Relaxed structures from a DFT study of SiF4 adsorbed on a free sheet of graphene

They can include metastable forms and reference structures, such as a clean host or a free molecule. Learned potentials proposed many of the starting structures, and made any amorphous part.

A slab (C50F4Si), relaxed in r2SCAN+rVV10 with the first atom held:
55
Lattice="12.2736 0 0 -6.1368 10.6293 0 0 0 17" pbc="T T F"
C 0 0 5.001
C 2.454 0 4.972
C 4.909 -0.001 4.953
C 7.364 0 4.957
C 9.819 0 4.981
C 0 1.417 4.99
C 2.454 1.417 4.968
C 4.909 1.417 4.952
C 7.364 1.417 4.956
C 9.819 1.417 4.977
C -1.228 2.126 4.982
C 1.227 2.126 4.977
C 3.681 2.126 4.956
C 6.137 2.126 4.951
C 8.591 2.126 4.965
C -1.228 3.543 4.973
C 1.227 3.543 4.969
C 3.682 3.543 4.956
C 6.137 3.543 4.954
C 8.591 3.543 4.964
C -2.455 4.252 4.967
C 0 4.252 4.97
C 2.454 4.252 4.962
C 4.909 4.252 4.955
C 7.364 4.252 4.96
C -2.455 5.669 4.965
C 0 5.669 4.965
C 2.455 5.669 4.963
C 4.909 5.669 4.963
C 7.364 5.669 4.965
C -3.682 6.378 4.966
C -1.228 6.378 4.964
C 1.227 6.378 4.964
C 3.682 6.377 4.965
C 6.136 6.377 4.968
C -3.682 7.795 4.97
C -1.228 7.795 4.962
C 1.227 7.795 4.963
C 3.682 7.795 4.971
C 6.137 7.795 4.978
C -4.91 8.503 4.98
C -2.455 8.503 4.964
C 0 8.503 4.959
C 2.454 8.503 4.968
C 4.909 8.503 4.982
C -4.909 9.921 4.988
C -2.455 9.92 4.961
C 0 9.92 4.954
C 2.454 9.921 4.968
C 4.909 9.921 4.992
F 3.627 0.67 7.97
F 6.181 0.674 7.97
F 4.9 2.884 7.97
Si 4.903 1.409 8.48
F 4.902 1.409 10.04

A slab (C50F4Si), relaxed in r2SCAN+rVV10 with the first atom held:
55
Lattice="12.2736 0 0 -6.1368 10.6293 0 0 0 17" pbc="T T F"
C 0 0 5.001
C 2.454 0 4.994
C 4.909 0 4.986
C 7.364 0 4.984
C 9.819 0 4.991
C 0 1.417 4.992
C 2.454 1.418 4.991
C 4.909 1.417 4.985
C 7.364 1.418 4.981
C 9.818 1.417 4.983
C -1.228 2.125 4.983
C 1.227 2.126 4.988
C 3.682 2.126 4.987
C 6.136 2.126 4.982
C 8.591 2.126 4.977
C -1.228 3.543 4.975
C 1.227 3.543 4.981
C 3.682 3.543 4.985
C 6.137 3.543 4.981
C 8.591 3.543 4.973
C -2.456 4.252 4.97
C 0 4.252 4.975
C 2.454 4.252 4.983
C 4.909 4.252 4.984
C 7.364 4.252 4.977
C -2.455 5.67 4.971
C 0 5.67 4.974
C 2.454 5.669 4.983
C 4.909 5.669 4.986
C 7.364 5.669 4.981
C -3.682 6.378 4.979
C -1.228 6.378 4.973
C 1.227 6.378 4.98
C 3.682 6.378 4.987
C 6.136 6.378 4.987
C -3.682 7.795 4.986
C -1.228 7.795 4.979
C 1.227 7.795 4.982
C 3.682 7.795 4.99
C 6.137 7.795 4.993
C -4.91 8.504 4.993
C -2.455 8.504 4.984
C 0 8.504 4.982
C 2.454 8.504 4.987
C 4.909 8.504 4.995
C -4.909 9.921 4.998
C -2.455 9.921 4.989
C 0 9.921 4.984
C 2.454 9.921 4.987
C 4.909 9.921 4.997
F -0.011 2.871 8.003
F 9.709 2.908 7.987
F -1.256 5.101 7.976
Si -1.28 3.631 8.498
F -1.29 3.646 10.058

A slab (C50F4Si), relaxed in r2SCAN+rVV10 with the first atom held:
55
Lattice="12.2736 0 0 -6.1368 10.6293 0 0 0 17" pbc="T T F"
C 0 0 5.001
C 2.455 0.001 5.004
C 4.909 0.001 5.011
C 7.364 0.001 5.011
C 9.819 0.001 5.004
C 0 1.418 5
C 2.455 1.418 5.003
C 4.91 1.418 5.011
C 7.364 1.418 5.011
C 9.819 1.418 5.003
C -1.228 2.127 5
C 1.228 2.127 5.001
C 3.682 2.127 5.009
C 6.137 2.127 5.012
C 8.591 2.127 5.008
C -1.227 3.544 5.003
C 1.228 3.544 5.004
C 3.682 3.544 5.011
C 6.137 3.544 5.013
C 8.592 3.544 5.01
C -2.455 4.253 5.008
C 0 4.252 5.004
C 2.455 4.253 5.009
C 4.909 4.252 5.013
C 7.364 4.252 5.013
C -2.454 5.67 5.011
C 0 5.669 5.01
C 2.455 5.67 5.011
C 4.909 5.67 5.013
C 7.364 5.67 5.013
C -3.682 6.378 5.012
C -1.227 6.378 5.011
C 1.227 6.378 5.011
C 3.682 6.378 5.012
C 6.137 6.378 5.013
C -3.682 7.796 5.011
C -1.227 7.795 5.013
C 1.227 7.795 5.012
C 3.682 7.796 5.011
C 6.137 7.796 5.01
C -4.909 8.504 5.008
C -2.455 8.504 5.011
C 0 8.504 5.013
C 2.455 8.504 5.011
C 4.909 8.504 5.008
C -4.909 9.921 5.003
C -2.455 9.921 5.009
C 0 9.921 5.012
C 2.455 9.921 5.009
C 4.909 9.921 5.003
F 1.286 0.68 8.014
F 11.006 0.667 8.011
F -0.003 2.885 8.015
Si 0.005 1.41 8.523
F 0.003 1.409 10.083

A slab (C50F4Si), relaxed in r2SCAN+rVV10 with the first atom held:
55
Lattice="12.2736 0 0 -6.1368 10.6293 0 0 0 17" pbc="T T F"
C 0 0 5.001
C 2.454 0 5.014
C 4.909 0 5.024
C 7.364 0 5.022
C 9.819 0 5.01
C 0 1.417 5.001
C 2.454 1.417 5.015
C 4.909 1.417 5.025
C 7.364 1.417 5.019
C 9.818 1.417 5.005
C -1.228 2.125 5.001
C 1.227 2.126 5.008
C 3.682 2.126 5.022
C 6.136 2.126 5.024
C 8.591 2.126 5.01
C -1.228 3.543 5.003
C 1.227 3.543 5.011
C 3.682 3.543 5.024
C 6.136 3.543 5.024
C 8.591 3.543 5.009
C -2.456 4.252 5.005
C 0 4.252 5.008
C 2.454 4.252 5.021
C 4.909 4.252 5.026
C 7.364 4.252 5.018
C -2.455 5.67 5.009
C 0 5.67 5.013
C 2.454 5.669 5.024
C 4.909 5.669 5.025
C 7.364 5.669 5.018
C -3.682 6.378 5.015
C -1.228 6.378 5.012
C 1.227 6.378 5.021
C 3.682 6.378 5.025
C 6.136 6.378 5.021
C -3.682 7.795 5.016
C -1.228 7.795 5.019
C 1.227 7.795 5.023
C 3.682 7.795 5.021
C 6.137 7.795 5.016
C -4.91 8.504 5.013
C -2.455 8.504 5.018
C 0 8.504 5.023
C 2.454 8.504 5.022
C 4.909 8.504 5.015
C -4.91 9.921 5.008
C -2.455 9.921 5.02
C 0 9.921 5.025
C 2.454 9.921 5.018
C 4.909 9.921 5.007
F -0.02 2.884 8.023
F 9.7 2.87 8.007
F -1.31 5.088 8.013
Si -1.305 3.615 8.524
F -1.316 3.616 10.084
